Relaxed structures: P63/mmc Mg(10-10) on I4/mcm Ta2Ni(101)

6 cells of Mg(10-10) on 4 of Ta2Ni(101), with [1-210] along [010]; the film is strained by −0.3% and −1.9% in the plane and +0.8% along its normal. The learned potential PET-MAD placed the film on the substrate, for up to three pairs of terminations. DFT then relaxed up to 6 Å on each side of the interface, with the rest of the substrate held and the rest of the film rigid, and the same atoms of each slab alone.

The interface (Mg60Ni28Ta56), relaxed in r2SCAN+rVV10:
144
Lattice="-3.8143 4.8455 0 -12.3111 -9.691 0 0 0 40.32" pbc="T T F"
Ta -12.115 -6.867 7.336
Ta -10.944 -2.022 7.336
Ta -5.959 -2.022 7.336
Ta -4.789 2.824 7.336
Ta -12.23 -4.344 8.298
Ta -7.245 -4.344 8.298
Ta -6.074 0.502 8.298
Ta -1.089 0.502 8.298
Ni -10.838 -8.508 8.54
Ni -9.667 -3.663 8.54
Ni -4.682 -3.663 8.54
Ni -3.511 1.183 8.54
Ta -14.543 -6.218 8.794
Ta -9.558 -6.218 8.794
Ta -8.387 -1.372 8.794
Ta -3.402 -1.372 8.794
Ta -12.143 -6.847 10.131
Ta -10.972 -2.002 10.131
Ta -5.987 -2.002 10.131
Ta -4.817 2.844 10.131
Ni -15.823 -4.621 10.43
Ni -10.838 -4.621 10.43
Ni -9.668 0.225 10.43
Ni -4.683 0.225 10.43
Ta -13.343 -3.896 10.81
Ta -8.358 -3.896 10.81
Ta -7.187 0.95 10.81
Ta -2.203 0.95 10.81
Ta -14.514 -6.257 12.006
Ta -9.529 -6.257 12.006
Ta -8.358 -1.412 12.006
Ta -3.373 -1.412 12.006
Ni -12.021 -5.535 12.341
Ni -7.036 -5.535 12.341
Ni -5.866 -0.69 12.341
Ni -0.881 -0.69 12.341
Ta -11.919 -8.135 12.679
Ta -10.749 -3.289 12.679
Ta -5.764 -3.289 12.679
Ta -4.593 1.556 12.679
Ta -13.308 -3.875 13.889
Ta -8.323 -3.875 13.889
Ta -7.152 0.97 13.889
Ta -2.167 0.97 13.889
Ni -13.199 -6.466 14.235
Ni -8.214 -6.466 14.235
Ni -7.043 -1.62 14.235
Ni -2.058 -1.62 14.235
Ta -10.697 -5.742 14.6
Ta -9.531 -0.902 14.606
Ta -4.549 -0.917 14.6
Ta -3.37 3.935 14.593
Ta -11.857 -8.088 15.758
Ta -10.694 -3.234 15.79
Ta -5.714 -3.248 15.791
Ta -4.538 1.586 15.753
Ni -9.382 -7.375 16.138
Ni -8.215 -2.532 16.149
Ni -7.042 2.297 16.143
Ni -2.049 2.297 16.127
Ta -13.075 -5.122 16.485
Ta -8.098 -5.116 16.504
Ta -6.931 -0.282 16.508
Ta -1.937 -0.3 16.465
Ta -10.667 -5.716 17.703
Ta -9.505 -0.884 17.741
Ta -4.512 -0.899 17.726
Ta -3.326 3.957 17.66
Ni -14.359 -3.465 18.043
Ni -3.219 1.344 18.005
Ni -4.392 -3.456 18.067
Ni -9.385 -3.44 18.08
Ta -13.011 -7.577 18.304
Ta -11.884 -2.719 18.347
Ta -5.689 2.046 18.321
Ta -6.898 -2.736 18.355
Ta -1.87 -0.262 19.416
Ta -13.134 -5.08 19.52
Ta -8.174 -5.065 19.534
Ta -6.925 -0.233 19.54
Ni -11.801 -9.248 19.941
Ni -10.723 -4.357 19.937
Ni -5.697 -4.364 19.934
Ni -4.426 0.411 20.014
Mg -3.12 2.613 20.115
Mg -10.551 -6.996 20.241
Mg -9.515 -2.082 20.399
Mg -4.365 -2.134 20.35
Mg -13.034 -7.541 21.545
Mg -7.023 -2.873 21.549
Mg -5.585 2.175 21.46
Mg -12.055 -2.951 21.747
Mg -9.93 -5 22.233
Mg -8.404 0.274 22.224
Mg -2.871 0.262 22.185
Mg -15.662 -5.369 22.308
Mg -5.589 -0.434 22.752
Mg -10.788 -7.889 23.695
Mg -7.205 -5.232 23.665
Mg -12.99 -5.742 23.914
Mg -8.986 -2.632 23.884
Mg -3.079 -2.123 24.027
Mg -3.707 2.234 24.524
Mg -5.973 -2.612 24.816
Mg -1.143 0.478 24.764
Mg -11.871 -3.07 24.935
Mg -9.993 -5.436 25.116
Mg -7.739 -0.05 25.058
Mg -12.088 -7.151 26.735
Mg -13.995 -4.728 26.735
Mg -7.984 -3.921 26.735
Mg -9.892 -1.498 26.735
Mg -3.881 -0.69 26.735
Mg -5.788 1.732 26.735
Mg -9.082 -6.749 27.673
Mg -10.989 -4.326 27.673
Mg -4.979 -3.518 27.673
Mg -6.886 -1.096 27.673
Mg -0.875 -0.288 27.673
Mg -2.782 2.135 27.673
Mg -11.134 -8.361 29.508
Mg -13.042 -5.938 29.508
Mg -7.031 -5.13 29.508
Mg -8.938 -2.707 29.508
Mg -2.927 -1.9 29.508
Mg -4.834 0.523 29.508
Mg -10.037 -5.537 30.402
Mg -11.944 -3.115 30.402
Mg -5.934 -2.307 30.402
Mg -7.841 0.116 30.402
Mg -1.83 0.923 30.402
Mg -3.737 3.346 30.402
Mg -12.09 -7.15 32.308
Mg -13.997 -4.728 32.308
Mg -7.986 -3.92 32.308
Mg -9.893 -1.497 32.308
Mg -3.883 -0.69 32.308
Mg -5.79 1.733 32.308
Mg -9.084 -6.748 33.112
Mg -10.991 -4.325 33.112
Mg -4.98 -3.517 33.112
Mg -6.887 -1.095 33.112
Mg -0.876 -0.287 33.112
Mg -2.783 2.136 33.112

The strained slab of P63/mmc Mg(10-10) alone (Mg60), relaxed in r2SCAN+rVV10:
60
Lattice="-3.8143 4.8455 0 -12.3111 -9.691 0 0 0 25.6" pbc="T T F"
Mg -12.119 -7.11 6.823
Mg -14.026 -4.687 6.823
Mg -8.015 -3.88 6.823
Mg -9.922 -1.457 6.823
Mg -3.911 -0.649 6.823
Mg -5.818 1.773 6.823
Mg -9.114 -6.706 7.655
Mg -11.021 -4.283 7.655
Mg -5.01 -3.476 7.655
Mg -6.917 -1.053 7.655
Mg -0.906 -0.246 7.655
Mg -2.813 2.177 7.655
Mg -11.166 -8.322 9.575
Mg -13.073 -5.9 9.575
Mg -7.062 -5.092 9.575
Mg -8.97 -2.669 9.575
Mg -2.959 -1.862 9.575
Mg -4.866 0.561 9.575
Mg -10.068 -5.496 10.47
Mg -11.975 -3.073 10.47
Mg -5.964 -2.265 10.47
Mg -7.871 0.157 10.47
Mg -1.861 0.965 10.47
Mg -3.768 3.388 10.47
Mg -12.12 -7.11 12.331
Mg -14.028 -4.688 12.331
Mg -8.017 -3.88 12.331
Mg -9.924 -1.457 12.331
Mg -3.913 -0.65 12.331
Mg -5.82 1.773 12.331
Mg -9.114 -6.708 13.268
Mg -11.022 -4.285 13.268
Mg -5.011 -3.478 13.268
Mg -6.918 -1.055 13.268
Mg -0.907 -0.247 13.268
Mg -2.814 2.175 13.268
Mg -11.167 -8.32 15.103
Mg -13.074 -5.897 15.103
Mg -7.063 -5.09 15.103
Mg -8.97 -2.667 15.103
Mg -2.959 -1.859 15.103
Mg -4.866 0.563 15.103
Mg -10.07 -5.497 15.997
Mg -11.977 -3.074 15.997
Mg -5.966 -2.266 15.997
Mg -7.873 0.156 15.997
Mg -1.862 0.964 15.997
Mg -3.769 3.387 15.997
Mg -12.122 -7.11 17.904
Mg -14.029 -4.687 17.904
Mg -8.019 -3.879 17.904
Mg -9.926 -1.457 17.904
Mg -3.915 -0.649 17.904
Mg -5.822 1.774 17.904
Mg -9.116 -6.707 18.708
Mg -11.023 -4.284 18.708
Mg -5.012 -3.477 18.708
Mg -6.919 -1.054 18.708
Mg -0.908 -0.247 18.708
Mg -2.816 2.176 18.708

The interface (Mg60Ni28Ta56), relaxed in r2SCAN+rVV10:
144
Lattice="-3.8143 4.8455 0 -12.3111 -9.691 0 0 0 38.4" pbc="T T F"
Ta -12.074 -4.301 6.559
Ta -7.089 -4.301 6.559
Ta -5.919 0.545 6.559
Ta -0.934 0.545 6.559
Ni -14.568 -3.707 6.696
Ni -9.583 -3.707 6.696
Ni -8.412 1.138 6.696
Ni -3.427 1.138 6.696
Ta -14.507 -6.283 7.176
Ta -9.522 -6.283 7.176
Ta -8.351 -1.438 7.176
Ta -3.367 -1.438 7.176
Ta -12.101 -6.856 8.26
Ta -10.93 -2.011 8.26
Ta -5.946 -2.011 8.26
Ta -4.775 2.835 8.26
Ni -15.809 -4.606 8.621
Ni -10.824 -4.606 8.621
Ni -9.653 0.24 8.621
Ni -4.668 0.24 8.621
Ta -13.351 -3.909 8.931
Ta -8.366 -3.909 8.931
Ta -7.196 0.937 8.931
Ta -2.211 0.937 8.931
Ta -14.504 -6.27 10.155
Ta -9.519 -6.27 10.155
Ta -8.348 -1.424 10.155
Ta -3.364 -1.424 10.155
Ni -12.019 -5.532 10.49
Ni -7.034 -5.532 10.49
Ni -5.864 -0.686 10.49
Ni -0.879 -0.686 10.49
Ta -11.914 -8.123 10.852
Ta -10.743 -3.277 10.852
Ta -5.759 -3.277 10.852
Ta -4.588 1.568 10.852
Ta -13.308 -3.875 12.037
Ta -8.323 -3.875 12.037
Ta -7.152 0.97 12.037
Ta -2.167 0.97 12.037
Ni -13.199 -6.466 12.383
Ni -8.214 -6.466 12.383
Ni -7.043 -1.62 12.383
Ni -2.058 -1.62 12.383
Ta -10.706 -5.752 12.729
Ta -9.536 -0.906 12.729
Ta -4.551 -0.906 12.729
Ta -3.38 3.939 12.729
Ta -11.88 -8.1 13.91
Ta -10.679 -3.254 13.895
Ta -5.715 -3.248 13.957
Ta -4.552 1.601 13.953
Ni -9.389 -7.391 14.264
Ni -8.198 -2.54 14.296
Ni -3.224 -2.535 14.298
Ni -2.062 2.307 14.295
Ta -13.066 -5.149 14.606
Ta -8.069 -5.137 14.606
Ta -6.918 -0.278 14.656
Ta -1.933 -0.283 14.658
Ta -9.466 -0.869 15.848
Ta -4.503 -0.847 15.842
Ta -10.615 -5.757 15.902
Ta -3.328 3.994 15.892
Ni -10.559 -8.302 16.156
Ni -9.369 -3.547 16.167
Ni -4.385 -3.452 16.212
Ni -3.22 1.4 16.21
Ta -11.82 -2.765 16.382
Ta -13.015 -7.6 16.498
Ta -6.913 -2.714 16.546
Ta -5.72 2.145 16.546
Ta -13.036 -5.083 17.533
Ta -7.981 -5.152 17.743
Ta -1.88 -0.213 17.707
Ta -6.939 -0.247 17.771
Ni -9.403 0.44 18.066
Ni -4.446 0.475 18.067
Ni -11.673 -9.172 18.178
Ta -9.611 -2.384 18.234
Ta -9.844 -7.13 18.346
Ni -10.679 -4.611 18.321
Ta -4.481 -2.091 18.333
Ta -2.928 2.711 18.379
Mg -7.117 -2.867 19.635
Mg -12.375 -7.007 19.665
Mg -5.623 2.215 19.659
Mg -13.945 -4.556 20.234
Mg -9.392 -0.523 20.334
Mg -3.493 -0.008 20.296
Mg -11.56 -2.805 20.479
Mg -9.332 -4.954 20.595
Mg -0.609 -0.05 20.659
Mg -6.365 -0.418 20.92
Mg -4.479 -2.823 21.21
Mg -2.514 2.519 21.321
Mg -10.723 -7.631 22.523
Mg -8.664 -2.202 22.628
Mg -12.619 -5.297 22.801
Mg -6.769 -4.504 22.854
Mg -2.533 -1.238 22.916
Mg -4.58 1.14 22.94
Mg -11.617 -2.474 23.732
Mg -9.718 -4.909 23.793
Mg -5.614 -1.699 23.812
Mg -7.549 0.67 23.781
Mg -1.409 1.536 23.831
Mg -3.323 4.013 23.77
Mg -11.747 -6.525 25.627
Mg -13.655 -4.102 25.627
Mg -7.644 -3.295 25.627
Mg -9.551 -0.872 25.627
Mg -3.54 -0.064 25.627
Mg -5.447 2.358 25.627
Mg -8.741 -6.123 26.564
Mg -10.649 -3.7 26.564
Mg -4.638 -2.892 26.564
Mg -6.545 -0.47 26.564
Mg -0.534 0.338 26.564
Mg -2.441 2.761 26.564
Mg -10.794 -7.734 28.399
Mg -12.701 -5.312 28.399
Mg -6.69 -4.504 28.399
Mg -8.597 -2.081 28.399
Mg -2.586 -1.274 28.399
Mg -4.493 1.149 28.399
Mg -9.697 -4.911 29.293
Mg -11.604 -2.489 29.293
Mg -5.593 -1.681 29.293
Mg -7.5 0.742 29.293
Mg -1.489 1.549 29.293
Mg -3.396 3.972 29.293
Mg -11.749 -6.524 31.199
Mg -13.656 -4.102 31.199
Mg -7.646 -3.294 31.199
Mg -9.553 -0.871 31.199
Mg -3.542 -0.064 31.199
Mg -5.449 2.359 31.199
Mg -8.743 -6.122 32.004
Mg -10.65 -3.699 32.004
Mg -4.639 -2.891 32.004
Mg -6.546 -0.469 32.004
Mg -0.535 0.339 32.004
Mg -2.443 2.762 32.004

The interface (Mg60Ni28Ta56), relaxed in r2SCAN+rVV10:
144
Lattice="-3.8143 4.8455 0 -12.3111 -9.691 0 0 0 40.32" pbc="T T F"
Ni -10.767 -8.354 7.25
Ni -9.597 -3.509 7.25
Ni -4.612 -3.509 7.25
Ni -3.441 1.337 7.25
Ta -14.514 -6.195 7.747
Ta -9.529 -6.194 7.747
Ta -8.358 -1.349 7.747
Ta -3.373 -1.349 7.747
Ta -12.099 -6.888 8.796
Ta -10.928 -2.042 8.796
Ta -5.944 -2.042 8.796
Ta -4.773 2.803 8.796
Ni -12.01 -9.454 9.032
Ni -10.839 -4.608 9.032
Ni -5.854 -4.608 9.032
Ni -4.683 0.237 9.032
Ta -13.266 -3.893 9.294
Ta -8.281 -3.893 9.294
Ta -7.111 0.952 9.294
Ta -2.126 0.952 9.294
Ta -14.503 -6.248 10.62
Ta -9.518 -6.248 10.62
Ta -8.347 -1.403 10.62
Ta -3.362 -1.403 10.62
Ni -12.018 -5.525 10.941
Ni -7.033 -5.525 10.941
Ni -5.862 -0.679 10.941
Ni -0.877 -0.679 10.941
Ta -11.911 -8.139 11.309
Ta -10.741 -3.293 11.309
Ta -5.756 -3.293 11.309
Ta -4.585 1.552 11.309
Ta -13.308 -3.875 12.49
Ta -8.323 -3.875 12.49
Ta -7.152 0.97 12.49
Ta -2.167 0.97 12.49
Ni -13.199 -6.466 12.836
Ni -8.214 -6.466 12.836
Ni -7.043 -1.62 12.836
Ni -2.058 -1.62 12.836
Ta -10.706 -5.752 13.182
Ta -9.536 -0.906 13.182
Ta -4.551 -0.906 13.182
Ta -3.38 3.939 13.182
Ta -11.877 -8.102 14.392
Ta -10.706 -3.256 14.392
Ta -5.721 -3.256 14.392
Ta -4.551 1.589 14.392
Ni -9.386 -7.371 14.745
Ni -8.219 -2.539 14.737
Ni -7.045 2.298 14.729
Ni -2.049 2.307 14.735
Ta -13.095 -5.099 15.091
Ta -8.119 -5.114 15.106
Ta -6.938 -0.285 15.098
Ta -1.944 -0.279 15.077
Ta -3.323 3.994 16.24
Ta -10.675 -5.691 16.274
Ta -9.504 -0.865 16.262
Ta -4.499 -0.875 16.259
Ni -3.206 1.374 16.632
Ni -10.564 -8.278 16.663
Ni -9.39 -3.451 16.663
Ni -8.203 1.368 16.652
Ta -5.717 2.066 16.921
Ta -13.059 -7.508 16.981
Ta -6.91 -2.764 16.965
Ta -11.922 -2.721 16.997
Ta -6.85 -0.305 18.231
Ta -1.847 -0.257 18.157
Ta -8.119 -5.116 18.329
Ta -13.166 -5.065 18.367
Ni -11.814 -9.169 18.487
Ni -10.609 -4.391 18.505
Ni -9.387 0.417 18.501
Ni -4.317 0.379 18.527
Ta -4.273 -2.115 18.848
Ta -3.134 2.721 18.799
Ta -10.582 -6.91 18.92
Ta -9.351 -2.1 18.856
Ta -5.617 2.03 19.699
Ta -6.88 -2.829 19.819
Ta -11.989 -2.917 19.869
Ta -13.087 -7.434 19.965
Mg -8.108 0.332 20.679
Mg -15.083 -4.85 20.851
Mg -9.584 -4.41 20.863
Mg -2.43 0.019 20.896
Mg -10.821 -0.687 21.169
Mg -5.412 -0.571 21.28
Mg -12.378 -5.203 21.885
Mg -3.835 2.301 22.046
Mg -10.206 -7.254 22.087
Mg -6.856 2.444 22.215
Mg -8.481 -2.004 22.33
Mg -6.004 -3.356 22.685
Mg -13.012 -8.255 23.224
Mg -11.134 -2.906 23.455
Mg -8.834 -5.053 23.903
Mg -14.73 -5.731 24.027
Mg -6.797 0.295 24.092
Mg -4.584 -1.71 24.457
Mg -3.511 1.027 24.901
Mg -5.401 3.402 24.875
Mg -11.795 -5.635 24.977
Mg -9.688 -0.312 24.999
Mg -13.719 -3.133 25.094
Mg -7.604 -2.521 25.168
Mg -13.893 -7.199 26.872
Mg -15.8 -4.777 26.872
Mg -9.789 -3.969 26.872
Mg -11.696 -1.546 26.872
Mg -5.685 -0.739 26.872
Mg -7.592 1.684 26.872
Mg -10.887 -6.797 27.809
Mg -12.794 -4.374 27.809
Mg -6.783 -3.567 27.809
Mg -8.69 -1.144 27.809
Mg -2.679 -0.336 27.809
Mg -4.587 2.086 27.809
Mg -12.939 -8.409 29.645
Mg -14.846 -5.986 29.645
Mg -8.835 -5.178 29.645
Mg -10.742 -2.756 29.645
Mg -4.732 -1.948 29.645
Mg -6.639 0.475 29.645
Mg -11.842 -5.586 30.538
Mg -13.749 -3.163 30.538
Mg -7.738 -2.355 30.538
Mg -9.645 0.068 30.538
Mg -3.635 0.875 30.538
Mg -5.542 3.298 30.538
Mg -13.895 -7.199 32.445
Mg -15.802 -4.776 32.445
Mg -9.791 -3.968 32.445
Mg -11.698 -1.545 32.445
Mg -5.687 -0.738 32.445
Mg -7.594 1.685 32.445
Mg -10.888 -6.796 33.249
Mg -12.795 -4.373 33.249
Mg -6.784 -3.566 33.249
Mg -8.691 -1.143 33.249
Mg -2.681 -0.335 33.249
Mg -4.588 2.087 33.249
